Relaxed crystal structures

GeO2 (I41/amd), relaxed in HSE06:
{"group": "I4_1/amd", "origin": 1, "cell": {"a": 3.698, "c": 9.043}, "sites": [["Ge", "4a", 0, 0, 0], ["O", "8e", 0, 0, 0.2064]]}

GeO2 (P21/c), relaxed in HSE06:
{"group": "P2_1/c", "cell": {"a": 7.331, "b": 4.32, "c": 5.311, "beta": 101.93}, "sites": [["Ge", "2a", 0, 0, 0], ["Ge", "4e", 0.3347, -0.0034, 0.7944], ["O", "4e", 0.111, 0.2145, 0.7645], ["O", "4e", 0.2222, 0.7719, 0.0351], ["O", "4e", 0.4462, 0.2324, 0.0976]]}

Ge2O3 (R-3), relaxed in HSE06:
{"group": "R-3", "cell": {"a": 4.846, "c": 21.952}, "sites": [["Ge", "6c", 0, 0, 0.0927], ["Ge", "6c", 0, 0, 0.3333], ["O", "18f", 0.3506, -0.0002, 0.047]]}
